Relaxed structures: amorphous Si86Zr14 oxide

A learned potential made each cell by melting and quenching, and DFT then relaxed it at 0 K.

A cell of the glass, with its volume free (O68Si29Zr5), relaxed in r2SCAN+rVV10:
102
Lattice="11.378 0 0 0 11.378 0 0 0 11.378" pbc="T T T"
O 0.97 5.267 0.036
O 5.938 5.047 0.58
O 8.895 8.6 0.696
O 5.702 0.32 1.126
O 0.225 0.794 1.134
O 0.856 9.497 1.062
O 2.149 7.024 1.209
Si 1.752 5.436 1.444
O 2.929 4.335 1.538
Si 0.124 10.729 1.835
Si 6.319 5.433 2.095
O 6.494 7.023 2.209
Si 9.486 8.862 2.183
O 9.941 10.434 2.154
O 4.709 2.397 2.331
Si 5.313 0.901 2.588
O 7.667 4.718 2.632
O 10.748 7.942 2.56
O 3.22 9.017 2.642
Si 3.967 3.8 2.673
Zr 1.387 8.225 2.764
O 1.039 5.631 2.935
O 5.078 4.917 3.013
O 5.8 9.354 3.152
O 10.194 4.396 3.3
O 8.304 8.661 3.251
O 4.193 11.344 3.258
Si 6.798 8.117 3.365
O 0.83 10.599 3.356
O 6.624 0.774 3.533
Si 4.293 9.749 3.548
O 8.492 2.454 3.707
Si 8.666 4.051 3.698
O 2.989 3.651 3.942
Si 11.35 5.176 4.116
O 2.153 1.206 4.36
Si 7.705 1.34 4.566
O 1.748 8.024 4.709
Si 1.135 0.032 4.759
O 6.578 7.478 4.828
O 10.729 6.453 4.889
Si 2.972 2.42 4.965
O 4.023 9.404 5.14
O 4.523 2.01 5.174
O 8.393 4.509 5.24
O 8.801 0.412 5.305
O 0.57 4.201 5.28
O 11.289 0.816 5.405
Si 2.555 8.973 5.727
O 1.722 10.376 5.847
O 6.94 1.928 5.908
Si 9.971 1.001 6.286
Si 5.481 2.386 6.392
O 2.483 2.928 6.406
O 6.969 10.049 6.384
Si 10.325 6.715 6.451
O 9.738 2.587 6.583
Si 1.489 4.194 6.645
O 9.05 7.684 6.6
Zr 7.111 7.982 6.63
Si 9.031 4.044 6.683
O 2.236 5.647 6.662
O 5.403 3.875 6.956
O 10.031 5.244 7.106
O 2.701 8.196 7.149
O 0.218 7.351 7.218
O 6.475 6.28 7.458
Si 1.754 6.928 7.55
O 5.078 1.3 7.6
O 10.151 0.188 7.676
O 7.856 3.977 7.778
Si 6.436 4.75 7.905
Zr 6.386 10.914 7.944
O 0.962 3.947 8.143
O 6.007 8.945 8.458
O 3.226 11.226 8.713
O 7.923 0.16 8.928
Si 4.089 1.217 8.97
O 1.774 6.453 9.111
Si 9.529 0.007 9.174
O 3.36 2.537 9.374
O 5.999 4.603 9.436
O 7.917 7.988 9.835
O 2.053 9.014 9.843
O 9.74 9.912 9.81
O 5.324 0.577 9.907
Zr 1.974 4.062 9.873
Si 6.327 8.336 9.958
Si 2.449 10.545 10.02
O 1.157 0.086 10.202
O 10.169 1.084 10.206
O 5.444 7.062 10.339
O 10.601 7.561 10.38
O 3.654 5.101 10.463
Si 9.308 8.516 10.522
Si 5.204 5.451 10.559
Zr 1.146 7.499 10.735
O 0.903 2.664 10.798
Si 0.26 1.218 10.927
O 6.002 9.603 10.938
O 3.538 10.689 11.249
Si 5.138 10.947 11.219

A cell of the glass, with its volume free (O68Si29Zr5), relaxed in r2SCAN+rVV10:
102
Lattice="11.7327 0 0 0 11.7327 0 0 0 11.7327" pbc="T T T"
O 5.518 9.79 0.046
Si 7.417 2.543 0.414
O 3.587 3.717 0.415
O 4.286 7.539 0.628
Si 1.993 3.739 0.736
Si 4.168 9.155 0.692
O 5.701 5.401 0.994
O 8.474 3.505 1.183
O 1.692 2.271 1.305
O 6.715 1.581 1.516
Si 11.702 8.269 1.5
O 7.287 8.607 1.504
O 1.662 4.904 1.822
O 8.736 5.981 1.908
O 1.315 8.968 2.038
O 10.426 9.179 1.983
O 1.981 11.523 1.981
O 10.878 4.377 2.109
Si 9.252 4.484 2.195
O 3.854 9.674 2.195
O 11.56 6.872 2.277
Si 2.152 1.305 2.515
Si 0.325 5.391 2.613
Si 2.319 10.076 2.602
Zr 7.631 7.243 2.872
O 3.7 1.529 2.962
Zr 5.679 1.736 3.195
Si 9.89 9.458 3.517
O 5.989 3.614 3.61
O 8.968 10.782 3.638
O 1.07 1.561 3.694
O 8.935 4.173 3.764
O 6.099 6.33 3.761
O 9.186 1.58 4.048
O 8.934 8.222 3.983
O 0.623 5.464 4.204
O 2.133 10.121 4.204
O 6.786 0.504 4.291
Si 8.374 0.256 4.531
Si 5.688 4.953 4.498
O 11.196 9.659 4.461
Si 9.447 3.002 4.762
O 4.093 4.849 4.922
O 11.039 3.137 5.043
Si 0.674 2.26 5.089
Si 0.942 9.46 5.092
O 1.237 7.881 5.232
O 1.937 3.2 5.469
Si 0.503 6.453 5.49
O 6.611 4.93 5.839
Si 3.408 3.72 5.878
O 10.701 6.747 5.918
O 4.468 2.474 5.96
O 8.682 0.045 6.119
O 0.341 1.076 6.138
O 8.514 3.102 6.082
O 1.015 10.247 6.5
O 1.276 5.76 6.72
Si 7.587 4.18 6.885
Si 0.9 11.709 7.166
O 3.271 4.29 7.42
Si 8.13 0.326 7.617
O 6.546 0.65 7.563
O 8.57 5.195 7.636
Zr 9.674 6.768 7.617
O 2.32 0.582 7.698
Zr 5.295 2.124 7.745
O 6.643 3.482 7.99
Si 1.917 5.027 8.004
O 8.97 1.483 8.417
O 8.54 8.165 8.436
O 11.636 11.557 8.426
O 0.863 3.889 8.52
O 8.313 10.729 8.484
O 11.084 6.677 8.925
Si 2.687 1.046 9.226
O 3.989 1.974 9.223
O 2.158 6.065 9.216
O 1.711 9.098 9.262
Si 8.785 9.468 9.335
O 10.399 9.568 9.632
O 1.403 1.745 9.918
Si 9.503 1.672 9.943
Si 0.53 3.113 9.9
Zr 0.853 7.418 9.886
Si 11.167 10.987 9.868
O 10.671 2.812 9.985
O 3.051 11.405 9.985
Si 2.085 10.194 10.398
O 10.141 0.299 10.509
O 4.765 5.464 10.539
O 8.028 9.537 10.769
O 8.255 1.925 10.922
O 0.659 10.789 10.897
O 6.528 7.459 11.015
O 1.05 4.003 11.166
O 6.136 3.21 11.37
Si 5.334 6.569 11.613
O 2.849 9.437 11.568
Si 5.009 4.291 11.686
O 0.151 7.903 11.674
Si 6.898 8.904 11.701
